Relaxed structures: amorphous SiO2/HfO2 with an oxide layer of 50% Ac and 50% Nb

Each slab has the added oxide between SiO2 below and HfO2 above. Learned potentials melted, quenched and relaxed it. DFT then relaxed only its middle, for up to 12 steps.

A slab (Ac4Hf24Nb4O112Si24), relaxed in r2SCAN:
168
Lattice="10.5 0 0 0 10.5 0 0 0 30" pbc="T T F"
O 7.251 0.693 5.44
O 4.544 0.043 5.524
O 0.292 7.362 5.471
O 1.915 9.595 5.595
O 9.718 9.804 5.556
O 3.735 7.748 5.665
O 5.562 2.706 5.914
O 0.119 4.393 5.888
Si 0.486 8.895 6.04
Si 3.477 9.357 6.046
Si 5.759 1.071 6.077
Si 8.717 0.44 6.172
O 9.642 1.796 6.17
O 4.323 5.068 6.17
Si 0.344 5.976 6.367
Si 3.5 6.407 6.627
Si 5.507 4.121 6.786
O 1.92 6.02 6.845
Si 10.071 3.192 6.883
O 6.832 5.11 6.917
O 9.479 6.137 7.297
O 8.721 3.647 7.648
O 8.28 10.356 7.643
O 5.866 0.78 7.673
O 0.529 8.757 7.674
O 3.595 9.379 7.674
Si 8.234 5.179 7.784
O 0.654 3.058 8.099
O 4.152 6.838 8.054
O 6.113 8.684 8.06
O 5.189 3.599 8.294
Si 6.819 10.139 8.327
Si 4.563 8.34 8.478
O 0.574 0.648 8.67
O 2.866 2.183 8.846
Si 0.458 9.596 9.047
Si 1.281 2.03 9.133
Si 4.021 3.221 9.314
O 8.229 5.478 9.41
O 3.455 4.69 9.71
O 4.257 8.854 9.966
O 6.843 10.276 9.955
O 1.425 8.714 10.08
O 9.662 9.295 10.053
O 4.728 2.444 10.506
O 0.911 2.219 10.686
Si 8.988 5.513 10.876
O 9.983 6.821 11.028
Si 0.1 8.327 11.024
Si 3.743 5.358 11.156
O 9.872 4.191 11.27
O 3.473 6.919 11.346
Si 4.138 8.367 11.495
Si 6.53 9.991 11.519
O 5.263 5.177 11.628
Si 10.494 2.815 11.891
O 5.706 8.633 11.942
Si 5.318 2.282 11.969
O 2.626 4.592 12.017
O 7.824 5.598 11.99
O 5.586 0.678 12.139
O 6.678 3.148 12.129
O 9.31 1.784 12.345
O 7.907 10.043 12.376
Si 6.553 4.743 12.539
O 0.488 8.861 12.511
O 3.197 9.103 12.598
O 4.214 2.629 13.099
O 0.97 2.897 13.203
Si 8.484 0.758 13.293
Si 1.799 9.097 13.492
Nb 2.643 3.907 13.77
O 6.336 4.919 14.096
O 7.247 1.393 14.197
O 1.907 10.473 14.309
O 3.373 5.495 14.417
O 1.632 7.823 14.539
O 9.341 0.252 14.589
Ac 4.427 0.648 14.953
O 1.135 4.575 15.051
O 3.291 2.921 15.318
Nb 1.66 6.254 15.672
Ac 0.951 1.858 15.768
O 8.965 3.003 15.794
O 4.314 8.722 15.753
Nb 8.097 1.501 16.001
Ac 5.128 4.611 16.049
O 6.975 9.445 16.22
Ac 9.25 8.747 16.474
O 0.096 6.62 16.66
O 6.362 1.692 16.759
O 2.961 0.81 16.872
O 3.009 6.078 16.937
O 6.327 6.677 16.901
O 9.671 0.638 16.966
Nb 5.559 8.459 16.98
O 5.244 9.862 18.404
O 1.107 2.209 18.5
O 8.422 7.51 18.524
O 8.247 2.18 18.649
O 4.905 4.861 18.676
O 8.29 4.992 18.728
O 4.731 7.455 18.672
Hf 2.807 1.036 18.816
O 4.689 1.978 18.826
O 1.266 4.949 18.755
O 1.331 7.447 18.762
O 8.246 10.133 18.752
O 1.115 10.169 18.766
Hf 6.509 1.057 18.962
Hf 6.62 6.197 19.011
Hf 10.1 6.231 18.994
Hf 9.941 0.972 19.069
Hf 2.993 6.251 19.056
Hf 4.719 3.513 20.231
Hf 1.208 3.584 20.216
Hf 8.254 3.6 20.22
Hf 1.307 8.825 20.247
Hf 4.8 8.866 20.24
Hf 8.308 8.82 20.254
O 2.884 2.487 20.381
O 6.578 7.695 20.381
O 6.519 2.481 20.451
O 9.991 2.462 20.49
O 3.076 7.706 20.53
O 10.033 7.684 20.462
O 3.139 10.23 20.485
O 3.067 4.982 20.664
O 6.539 4.989 20.686
O 10.009 5.005 20.67
O 9.973 10.223 20.72
O 6.458 10.268 20.675
O 4.774 3.85 22.349
O 1.275 9.102 22.348
O 4.772 9.099 22.349
O 8.271 9.102 22.346
O 1.274 3.852 22.351
O 8.271 3.852 22.352
O 1.274 1.129 22.544
O 4.773 1.126 22.544
O 8.272 1.128 22.543
O 1.272 6.377 22.542
O 4.773 6.374 22.543
O 8.272 6.376 22.543
Hf 3.022 0.011 22.835
Hf 6.522 0.011 22.834
Hf 10.023 0.014 22.83
Hf 3.022 5.261 22.832
Hf 6.522 5.261 22.834
Hf 10.022 5.262 22.835
Hf 1.274 2.597 23.934
Hf 4.774 2.596 23.932
Hf 8.273 2.597 23.934
Hf 1.274 7.847 23.93
Hf 4.773 7.845 23.933
Hf 8.273 7.847 23.93
O 3.024 3.888 24.305
O 6.52 3.888 24.306
O 10.023 3.89 24.307
O 3.022 9.138 24.306
O 6.523 9.138 24.305
O 10.022 9.14 24.3
O 3.023 1.447 24.361
O 6.524 1.447 24.36
O 10.023 1.449 24.358
O 3.022 6.697 24.357
O 6.523 6.697 24.359
O 10.023 6.7 24.358

A slab (Ac4Hf24Nb4O112Si24), relaxed in r2SCAN:
168
Lattice="10.5 0 0 0 10.5 0 0 0 30" pbc="T T F"
O 6.674 5.241 5.288
O 9.338 4.465 5.428
O 5.724 2.921 5.532
O 8.583 6.984 5.517
O 5.652 0.36 5.661
O 3.814 4.537 5.743
O 0.932 2.723 5.804
O 0.122 8.522 5.759
O 7.84 9.416 5.755
Si 8.158 5.497 5.917
O 5.369 8.294 5.908
O 1.144 0.239 6.002
Si 5.435 4.437 5.986
O 3.397 1.702 6.095
O 3.029 6.829 6.124
Si 9.041 8.372 6.173
Si 5.002 1.686 6.278
Si 6.322 9.556 6.322
Si 0.051 3.935 6.382
Si 1.845 1.586 6.505
O 1.177 5.092 6.604
O 2.973 9.179 6.649
Si 1.333 9.261 6.606
Si 2.759 5.348 6.705
Si 4.019 7.942 6.74
O 5.596 4.886 7.549
O 8.157 5.403 7.545
O 5.412 1.902 7.823
O 9.838 3.473 7.777
O 8.956 8.503 7.795
O 6.14 9.698 7.939
O 1.737 1.59 8.124
O 4.577 7.365 8.176
O 0.969 8.95 8.163
O 3.217 5.222 8.288
Si 8.679 4.283 8.595
Si 4.744 5.787 8.602
Si 9.995 9.21 8.808
O 9.903 0.354 8.857
Si 6.249 2.306 9.115
O 7.448 3.324 9.053
Si 0.712 1.254 9.423
Si 5.788 10.114 9.468
O 6.86 0.89 9.745
O 4.362 0.337 9.82
O 9.182 4.946 9.992
O 0.377 2.641 10.099
O 5.128 2.866 10.102
O 5.289 5.739 10.063
O 9.729 8.391 10.155
O 6.016 8.956 10.541
O 1.274 0.161 10.563
Ac 1.868 4.41 10.763
Si 4.327 1.625 10.877
O 1.161 6.704 11.098
O 2.944 2.252 11.299
Si 10.402 7.61 11.433
Si 8.733 5.065 11.591
O 7.128 4.889 11.745
Si 5.639 5.594 11.668
O 9.262 6.539 12.044
Si 0.896 10.421 12.129
O 5.228 1.36 12.184
Si 5.867 8.674 12.178
Ac 7.636 1.093 12.336
O 4.422 4.765 12.267
O 5.818 7.066 12.301
O 9.367 3.747 12.381
O 0.172 8.966 12.372
O 10.395 1.19 12.562
O 4.444 9.253 12.747
O 7.076 9.439 12.873
O 1.382 3.493 13.078
Si 10.462 2.781 13.243
O 2.145 10.41 13.177
Ac 3.77 2.978 13.738
Si 3.478 9.805 13.908
O 6.884 2.415 14.148
O 9.952 2.455 14.725
O 3.893 0.611 14.856
O 3.313 8.602 14.989
O 3.87 4.526 15.486
Nb 6.963 3.029 15.864
O 6.629 4.794 15.923
O 5.47 7.151 16.424
O 5.384 2.341 16.641
Nb 4.077 8.276 16.733
Ac 10.47 1.249 16.789
Nb 3.976 0.932 16.86
Hf 4.811 5.254 16.889
O 5.148 9.861 16.966
O 2.594 2.252 17.063
O 8.324 2.676 17.078
O 2.625 10.01 17.234
O 3.135 6.598 17.258
O 8.686 10.095 17.507
O 4.002 4.561 18.774
O 6.596 4.737 18.755
O 4.118 1.121 18.907
O 9.578 1.676 18.935
O 1.469 4.604 18.944
O 6.737 8.135 18.915
O 4.019 8.283 18.908
O 9.14 4.714 19.035
O 9.182 7.945 19.015
O 1.471 8.119 19.027
O 6.988 1.027 19.093
O 1.522 1.101 19.073
Nb 7.897 9.718 19.075
Hf 2.599 2.892 19.214
Hf 7.967 2.935 19.199
Hf 2.529 6.357 19.227
Hf 7.885 6.363 19.365
Hf 2.555 9.833 19.36
Hf 5.262 4.616 20.432
Hf 5.418 1.097 20.5
Hf 0.02 4.615 20.508
Hf 0.008 8.105 20.498
Hf 5.293 8.159 20.491
Hf 0.078 1.19 20.562
O 6.403 2.93 20.613
O 1.079 6.356 20.74
O 6.372 6.372 20.734
O 6.385 9.821 20.747
O 9.066 9.958 20.697
O 1.185 2.915 20.761
O 3.826 6.359 20.829
O 1.09 9.86 20.811
O 3.863 2.918 20.86
O 3.859 9.903 20.948
O 9.085 2.93 20.988
O 9.06 6.376 21.009
O 4.965 1.136 22.604
O 10.216 1.145 22.608
O 4.959 4.639 22.599
O 10.21 4.653 22.605
O 4.966 8.135 22.607
O 10.218 8.159 22.616
O 2.435 1.143 22.801
O 7.685 1.143 22.804
O 2.43 4.642 22.792
O 7.682 4.649 22.799
O 2.436 8.145 22.804
O 7.688 8.148 22.811
Hf 3.546 2.893 23.081
Hf 8.795 2.898 23.085
Hf 3.55 6.392 23.082
Hf 8.8 6.397 23.095
Hf 3.551 9.893 23.087
Hf 8.804 9.898 23.099
Hf 0.962 1.146 24.193
Hf 6.211 1.141 24.192
Hf 0.962 4.646 24.189
Hf 6.208 4.642 24.187
Hf 0.968 8.148 24.199
Hf 6.213 8.14 24.195
O 2.105 2.897 24.611
O 4.91 2.893 24.558
O 7.353 2.894 24.61
O 10.162 2.905 24.559
O 2.112 6.392 24.61
O 4.915 6.385 24.561
O 7.357 6.391 24.62
O 10.169 6.402 24.569
O 2.111 9.898 24.616
O 4.916 9.889 24.565
O 7.357 9.894 24.622
O 10.167 9.905 24.579

A slab (Ac4Hf24Nb4O112Si24), relaxed in r2SCAN:
168
Lattice="10.5 0 0 0 10.5 0 0 0 30" pbc="T T F"
O 9.456 5.36 5.363
O 6.75 5.894 5.384
O 4.896 7.964 5.359
O 4.37 0.25 5.659
O 1.628 4.806 5.745
O 0.571 7.324 5.659
O 4.18 5.397 5.817
O 2.514 9.02 5.76
Si 5.356 6.507 5.978
O 6.089 2.103 6.126
O 3.513 2.834 6.104
Si 0.357 5.767 6.098
Si 4.083 9.208 6.083
O 0.042 10.028 6.113
Si 8.049 5.33 6.189
Si 1.043 8.726 6.319
Si 3.06 4.377 6.418
Si 4.574 1.642 6.477
O 7.927 3.803 6.698
O 8.487 1.21 6.895
Si 7.349 2.369 7.106
Si 9.803 0.37 7.317
O 8.207 6.273 7.51
O 5.62 6.753 7.56
O 0.142 5.611 7.719
O 4.476 9.098 7.664
O 1.114 8.47 7.912
O 0.369 1.413 8.022
O 2.906 4.525 8.041
O 4.504 1.344 8.082
O 9.441 9.755 8.446
Si 4.758 7.742 8.498
O 6.78 2.412 8.642
Si 9.351 6.058 8.624
O 3.315 7.041 8.664
Si 0.017 8.71 9.069
Si 5.545 1.606 9.287
Si 2.975 5.597 9.301
O 9.691 7.373 9.472
Si 0.465 1.896 9.582
O 8.895 4.832 9.611
O 5.453 8.159 9.876
O 6.061 0.246 10.014
O 9.348 1.891 9.99
O 0.549 3.479 10.051
O 4.206 5.322 10.349
O 1.674 5.875 10.272
O 1.689 1.23 10.422
O 4.831 2.562 10.364
Si 9.415 3.513 10.411
O 0.629 9.306 10.4
Si 5.249 9.531 10.716
O 3.686 9.994 10.676
Si 2.702 0.503 11.476
O 8.72 3.49 11.859
Si 1.502 6.088 11.881
Si 4.841 2.572 11.981
Si 4.375 5.529 11.965
Si 0.611 9.128 11.99
O 5.716 9.196 12.215
O 0.96 7.585 12.328
O 3.619 1.536 12.364
O 5.548 6.535 12.426
O 6.334 2.199 12.485
O 2.996 6.157 12.546
O 1.808 10.096 12.495
O 4.491 4.032 12.564
O 0.658 5.03 12.701
O 9.697 9.527 12.668
Si 7.66 3.023 13.028
Si 5.638 7.941 13.281
O 8.485 1.914 13.94
O 7.303 4.31 13.855
O 6.996 8.072 14.18
O 4.404 8.106 14.303
O 9.425 7.207 14.365
Nb 8.965 8.965 14.353
Ac 0.62 3.484 14.489
O 1.157 1.19 14.598
Ac 1.567 7.307 15.178
O 10.499 9.326 15.407
O 7.967 10.259 15.445
O 2.476 4.626 15.579
Ac 7.825 5.72 15.654
Nb 8.37 1.689 15.882
O 9.082 3.46 15.903
O 5.347 5.062 15.942
O 2.565 9.416 16.073
Nb 1.369 0.35 16.184
Ac 5.199 9.226 16.263
O 6.719 1.83 16.741
O 10.266 6.435 16.726
O 2.661 1.598 16.761
Nb 3.839 4.938 16.822
O 10.016 1.187 16.868
O 3.166 6.754 17.01
O 6.686 7.524 17.116
O 4.131 3.506 18.19
O 4.426 8.543 18.532
O 1.314 0.306 18.57
O 4.801 0.713 18.643
O 8.203 5.537 18.565
Hf 10.147 6.612 18.627
O 8.173 0.311 18.69
O 1.145 2.841 18.696
O 8.396 2.822 18.666
Hf 6.649 1.668 18.802
Hf 2.956 1.825 18.759
O 1.461 5.537 18.765
O 4.829 5.885 18.776
Hf 10.028 1.626 18.98
Hf 6.706 6.953 18.973
O 1.071 8.067 19.036
Hf 2.987 7.074 19.092
O 8.718 7.979 19.309
O 6.346 3.196 20.08
Hf 4.713 9.711 20.144
Hf 1.246 4.197 20.244
Hf 8.271 4.25 20.174
Hf 4.692 4.397 20.178
Hf 1.422 9.648 20.22
O 6.395 8.485 20.274
Hf 8.124 9.599 20.251
O 3.052 3.156 20.422
O 10.036 0.154 20.584
O 2.988 0.504 20.57
O 6.502 0.483 20.648
O 9.99 3.026 20.552
O 9.997 5.593 20.573
O 3.066 8.478 20.602
O 6.585 5.637 20.692
O 3.067 5.731 20.703
O 1.264 4.522 22.326
O 4.771 4.522 22.328
O 8.265 4.519 22.329
O 1.264 9.771 22.325
O 4.774 9.771 22.327
O 8.265 9.77 22.33
O 1.264 1.795 22.518
O 4.766 1.796 22.52
O 8.263 1.794 22.526
O 1.266 7.046 22.518
O 4.768 7.046 22.521
O 8.266 7.045 22.523
Hf 3.016 0.682 22.809
Hf 6.515 0.679 22.815
Hf 10.014 0.68 22.812
Hf 3.017 5.932 22.809
Hf 6.517 5.929 22.813
Hf 10.015 5.931 22.811
Hf 1.265 3.266 23.907
Hf 4.766 3.266 23.91
Hf 8.265 3.265 23.913
Hf 1.268 8.516 23.908
Hf 4.769 8.516 23.91
Hf 8.268 8.515 23.912
O 3.014 2.118 24.333
O 6.513 2.115 24.34
O 10.016 2.117 24.337
O 3.015 4.558 24.279
O 6.515 4.556 24.287
O 10.014 4.558 24.284
O 3.017 7.368 24.335
O 6.517 7.365 24.339
O 10.019 7.367 24.335
O 3.017 9.808 24.278
O 6.516 9.806 24.288
O 10.016 9.808 24.285

A slab (Ac4Hf24Nb4O112Si24), relaxed in r2SCAN:
168
Lattice="10.5 0 0 0 10.5 0 0 0 30" pbc="T T F"
O 3.771 7.743 5.376
O 9.585 5.311 5.48
O 9.465 2.635 5.603
O 9.933 0.17 5.654
O 1.26 6.575 5.653
O 5.697 9.625 5.657
O 1.648 9.165 5.754
O 7.476 1.032 6.017
O 9.752 8.157 6.033
O 6.062 6.858 6.147
Si 2.315 7.725 6.073
Si 10.224 6.617 6.218
Si 5.131 8.196 6.163
Si 9.016 1.282 6.371
O 4.958 1.707 6.354
Si 9.757 3.975 6.408
Si 0.182 9.459 6.37
Si 6.038 0.501 6.48
O 5.662 4.224 6.722
O 0.708 3.971 7.125
Si 4.71 3.021 7.292
O 3.136 3.356 7.32
Si 5.891 5.716 7.322
O 8.655 4.036 7.597
O 2.402 7.455 7.683
O 4.741 8.423 7.734
O 9.818 6.382 7.789
O 0.458 9.829 7.946
O 6.136 0.165 8.039
O 9.345 1.273 7.991
Si 1.774 3.389 8.19
O 4.539 5.926 8.213
O 7.151 5.95 8.31
Si 8.667 5.42 8.43
Si 3.788 7.325 8.49
O 1.317 1.88 8.621
Si 0.189 0.711 8.78
O 5.104 2.772 8.836
O 1.823 4.418 9.451
Si 6.649 0.177 9.551
O 7.866 9.672 9.84
O 9.171 5.238 9.925
O 7.109 1.673 10.023
O 3.62 7.459 10.099
O 10.302 0.115 10.235
Si 5.947 2.799 10.21
O 9.566 7.892 10.468
O 5.396 10.25 10.49
O 6.584 4.222 10.581
Si 9.223 9.46 10.68
Si 1.545 4.834 11.004
Si 9.46 6.379 11.048
O 4.978 2.227 11.411
O 0.518 6.052 11.433
Si 3.934 6.728 11.543
O 2.971 5.376 11.614
O 5.546 6.393 11.607
O 3.181 0.232 11.728
Si 4.753 0.609 11.712
O 0.869 3.568 11.709
Si 6.702 5.249 11.867
O 8.106 6.141 11.947
O 9.054 9.627 12.296
O 0.908 1.218 12.677
Si 2.028 0.096 12.837
O 1.231 9.179 12.765
O 3.685 7.582 12.879
O 5.507 0.321 13.088
O 6.47 4.424 13.191
Nb 0.218 2.862 13.399
Si 10.184 9.046 13.353
O 10.023 7.529 13.72
O 8.962 2.696 13.838
Ac 6.014 8.418 13.924
O 2.704 0.281 14.319
Ac 6.407 2.384 14.305
O 0.705 4.441 14.291
Ac 1.729 6.645 14.411
O 10.155 10.038 14.651
O 7.354 0.045 15.134
O 0.914 2.064 15.174
O 3.964 5.422 15.288
Si 2.353 1.398 15.449
O 3.458 2.573 15.495
O 7.021 7.181 15.636
O 4.807 9.266 15.715
Nb 8.919 10.408 16.027
O 5.747 3.561 16.393
Nb 4.041 4.187 16.548
O 9.724 6.08 16.465
Ac 10.276 3.894 16.61
O 2.342 7.737 16.566
O 2.358 0.577 16.86
O 9.192 1.499 16.969
Hf 3.502 9.274 16.993
Hf 8.202 7.061 17.089
O 8.997 8.931 17.092
O 1.98 4.944 17.153
O 4.32 5.33 18.337
O 7.214 5.553 18.432
Hf 2.227 6.57 18.357
O 4.097 0.029 18.622
O 3.92 2.635 18.572
O 4.024 7.88 18.587
O 6.916 8.001 18.603
O 7.447 0.181 18.705
O 0.558 2.645 18.716
O 0.645 7.61 18.747
O 0.441 0.087 18.772
O 7.45 2.674 18.84
Hf 2.168 1.228 18.982
Hf 5.772 1.276 19.149
Hf 9.216 1.264 19.097
Nb 5.721 6.543 19.114
O 9.471 4.934 19.662
O 2.193 5.08 19.943
Hf 3.954 3.921 20.143
Hf 7.676 4.131 20.099
Hf 0.425 8.976 20.169
Hf 7.54 9.172 20.223
Hf 0.537 3.942 20.28
Hf 3.93 9.163 20.3
O 5.761 5.117 20.441
O 2.276 10.339 20.406
O 5.735 10.311 20.539
O 9.193 10.336 20.497
O 5.561 2.548 20.669
O 2.303 2.565 20.655
O 9.261 2.611 20.698
O 5.644 7.717 20.696
O 2.325 7.831 20.691
O 9.15 7.871 20.686
O 0.472 3.725 22.33
O 3.978 3.724 22.323
O 7.476 3.725 22.326
O 0.477 8.976 22.34
O 3.979 8.977 22.34
O 7.48 8.979 22.341
O 0.476 1.198 22.527
O 3.977 1.197 22.526
O 7.477 1.198 22.534
O 0.478 6.45 22.527
O 3.978 6.45 22.523
O 7.477 6.453 22.528
Hf 2.227 2.314 22.81
Hf 5.726 2.313 22.811
Hf 9.226 2.316 22.816
Hf 2.228 7.567 22.821
Hf 5.727 7.568 22.82
Hf 9.228 7.568 22.822
Hf 0.476 4.979 23.914
Hf 3.977 4.977 23.908
Hf 7.475 4.977 23.912
Hf 0.477 10.232 23.922
Hf 3.976 10.232 23.923
Hf 7.477 10.23 23.926
O 2.226 0.881 24.344
O 5.723 0.879 24.348
O 9.228 0.881 24.348
O 2.228 3.686 24.279
O 5.725 3.683 24.281
O 9.223 3.685 24.287
O 2.228 6.126 24.341
O 5.724 6.125 24.341
O 9.226 6.126 24.342
O 2.227 8.938 24.294
O 5.728 8.935 24.296
O 9.23 8.938 24.297

A slab (Ac4Hf24Nb4O112Si24), relaxed in r2SCAN:
168
Lattice="10.5 0 0 0 10.5 0 0 0 30" pbc="T T F"
O 0.125 0.099 5.234
O 0.422 7.996 5.291
O 2.744 9.601 5.441
O 8.546 9.056 5.537
O 8.246 1.367 5.658
Si 1.164 9.407 5.699
O 7.656 3.997 5.842
O 8.871 6.288 5.801
Si 9.131 0.048 5.94
Si 9.46 7.758 6.021
O 4.395 0.877 6.39
O 6.388 6.367 6.378
O 4.925 8.612 6.455
Si 7.792 2.586 6.648
Si 7.702 5.45 6.577
Si 3.871 9.848 6.625
O 3.899 6.18 7.098
Si 5.206 7.167 7.138
O 3.931 3.467 7.202
O 6.352 2.299 7.301
O 1.158 9.436 7.311
Si 4.771 2.083 7.434
O 9.299 10.493 7.57
O 9.624 7.905 7.657
O 8.867 2.793 7.859
Si 3.706 4.853 8.034
Si 10.282 9.322 8.117
O 7.91 5.144 8.182
O 3.472 9.816 8.213
O 2.251 5.004 8.732
O 5.641 7.363 8.703
O 4.45 1.598 8.947
Si 8.786 3.986 8.97
O 10.222 4.709 9.008
O 4.891 4.922 9.179
Si 3.818 0.209 9.476
O 0.049 9.276 9.705
Si 1.024 5.242 9.75
Si 5.526 6.249 9.91
O 0.937 6.806 10.169
O 8.472 3.482 10.433
O 5.007 10.046 10.373
O 2.609 0.527 10.524
O 6.653 1.688 10.643
O 6.918 5.995 10.682
Si 0.003 8.012 10.745
O 8.966 7.54 10.799
O 1.171 4.321 11.065
O 4.489 6.656 11.098
Si 5.709 0.607 11.355
Si 7.62 2.682 11.519
Si 8.015 6.606 11.72
Si 2.885 1.019 12.051
O 4.488 1.393 12.168
O 0.494 8.496 12.216
O 8.564 1.664 12.456
O 2.109 2.332 12.505
O 6.802 3.584 12.516
Si 1.824 3.949 12.475
O 3.333 4.634 12.459
Si 3.902 6.199 12.533
O 6.58 10.363 12.462
O 8.866 5.59 12.597
O 2.673 7.219 12.786
O 7.232 7.604 12.771
O 2.611 10.32 13.116
Si 7.748 0.59 13.358
Nb 1.823 8.688 13.647
O 1.005 4.337 13.769
O 4.886 6.088 13.801
O 8.539 9.767 13.838
Ac 5.116 3.422 14.08
Si 7.628 8.424 14.072
O 6.976 1.252 14.608
Ac 9.415 4.811 14.687
O 0.376 9.164 14.937
O 8.686 7.532 15.013
O 6.339 8.789 14.987
O 2.714 8.198 15.204
O 7.053 4.216 15.573
O 4.493 1.592 15.78
Si 9.896 8.27 15.843
Hf 5.788 0.118 15.882
Ac 4.605 6.922 16.065
O 4.024 4.389 16.172
O 0.265 7.096 16.517
O 4.433 9.435 16.8
O 1.875 2.027 17.111
O 9.424 2.676 17.146
O 9.338 9.262 17.052
Hf 3.788 2.846 17.302
O 8.808 5.37 17.282
Nb 7.211 4.35 17.409
O 6.681 0.09 17.634
Ac 1.846 9.661 17.656
O 6.147 5.785 17.907
O 5.945 2.829 17.96
O 0.766 4.482 18.125
Nb 0.389 2.606 18.167
O 6.68 8.283 18.255
Hf 10.386 6.225 18.355
Nb 8.16 9.462 18.556
O 3.586 8.06 18.805
Hf 5.052 9.512 18.766
O 3.578 0.532 18.863
O 0.43 0.662 18.995
O 3.278 3.748 18.967
O 8.357 0.823 19.194
O 8.74 7.464 19.159
O 0.773 7.909 19.213
O 7.747 4.021 19.378
Hf 6.739 2.098 19.742
Hf 6.692 6.662 19.768
O 5.774 0.335 20.194
O 10.335 2.796 20.173
O 5.009 5.766 20.418
O 10.279 5.782 20.417
O 5.632 8.215 20.472
O 8.531 9.404 20.574
Hf 9.806 0.745 20.718
Hf 3.873 0.936 20.849
O 5.161 2.705 20.82
Hf 3.722 4.219 20.773
Hf 3.737 7.556 20.776
Hf 9.093 4.248 20.882
Hf 10.028 7.945 20.854
O 3.146 9.497 21.234
O 2.626 2.446 21.34
O 8.046 2.364 21.348
O 2.608 5.942 21.319
O 7.799 5.948 21.318
O 0.352 9.653 21.352
O 3.912 0.716 22.948
O 9.165 0.717 22.96
O 3.913 4.223 22.953
O 9.164 4.22 22.961
O 3.912 7.715 22.95
O 9.165 7.714 22.96
O 1.385 0.716 23.146
O 6.637 0.717 23.15
O 1.383 4.22 23.14
O 1.382 7.713 23.146
O 6.638 4.218 23.15
O 6.636 7.717 23.153
Hf 2.502 2.469 23.428
Hf 7.755 2.467 23.441
Hf 2.503 5.967 23.433
Hf 7.754 5.969 23.444
Hf 2.5 9.465 23.43
Hf 7.752 9.467 23.442
Hf 5.163 0.716 24.535
Hf 10.42 0.715 24.541
Hf 5.166 4.217 24.538
Hf 10.421 4.216 24.542
Hf 5.162 7.716 24.539
Hf 10.418 7.714 24.544
O 3.87 2.468 24.902
O 9.124 2.467 24.915
O 3.868 5.976 24.911
O 9.122 5.973 24.921
O 3.869 9.468 24.903
O 9.125 9.468 24.913
O 1.067 2.469 24.957
O 6.311 2.467 24.962
O 1.067 5.962 24.964
O 6.31 5.965 24.966
O 1.068 9.464 24.963
O 6.311 9.467 24.966
